Relaxed structures from a DFT study of gaseous ScCp3; name: tris(cyclopentadienyl)scandium

They can include metastable forms and fragments. An ion may have rearranged or come apart. Learned potentials proposed many of the starting structures.

The cation of ScCp3 (15 C, 15 H and 1 Sc atoms, charge +1, doublet), relaxed in ωB97X-D3(BJ):
31
pbc="F F F"
Sc -0.001 0 0
C 0.583 0.446 2.4
C 1.095 1.524 1.658
C -0.01 2.26 1.146
C -1.207 1.585 1.514
C -0.85 0.484 2.31
H 1.172 -0.257 2.988
H 2.147 1.792 1.555
H 0.048 3.213 0.626
H -2.223 1.907 1.279
H -1.544 -0.188 2.814
C 1.066 -2.178 0.614
C 0.704 -2.293 -0.738
C -0.73 -2.258 -0.819
C -1.237 -2.123 0.484
C -0.131 -2.12 1.38
H 2.082 -2.199 1.013
H 1.391 -2.442 -1.57
H -1.326 -2.368 -1.724
H -2.29 -2.099 0.766
H -0.193 -2.144 2.466
C 0.863 1.787 -1.534
C 1.293 0.561 -2.068
C 0.142 -0.14 -2.525
C -1.009 0.631 -2.203
C -0.57 1.831 -1.619
H 1.51 2.583 -1.169
H 2.328 0.234 -2.18
H 0.146 -1.069 -3.091
H -2.042 0.369 -2.436
H -1.205 2.671 -1.337

The anion of ScCp3 (15 C, 15 H and 1 Sc atoms, charge -1, doublet), relaxed in ωB97X-D3(BJ):
31
pbc="F F F"
Sc 0.001 0.001 0
C 1.323 -2.172 0.615
C 1.983 -1.133 1.315
C 2.578 -0.264 0.368
C 2.327 -0.799 -0.921
C 1.555 -1.972 -0.77
H 0.758 -2.993 1.061
H 2.002 -1.005 2.396
H 3.151 0.638 0.591
H 2.639 -0.349 -1.865
H 1.164 -2.595 -1.575
C -1.832 1.372 1.305
C -0.589 1.978 1.61
C 0.152 1.062 2.399
C -0.618 -0.113 2.551
C -1.842 0.068 1.857
H -2.632 1.82 0.718
H -0.27 2.98 1.317
H 1.162 1.224 2.779
H -0.312 -1.021 3.072
H -2.654 -0.658 1.785
C -0.108 1.148 -2.35
C -0.152 -0.241 -2.621
C -1.363 -0.76 -2.101
C -2.094 0.325 -1.553
C -1.322 1.498 -1.706
H 0.701 1.833 -2.614
H 0.628 -0.818 -3.115
H -1.688 -1.801 -2.139
H -3.064 0.251 -1.061
H -1.586 2.494 -1.348
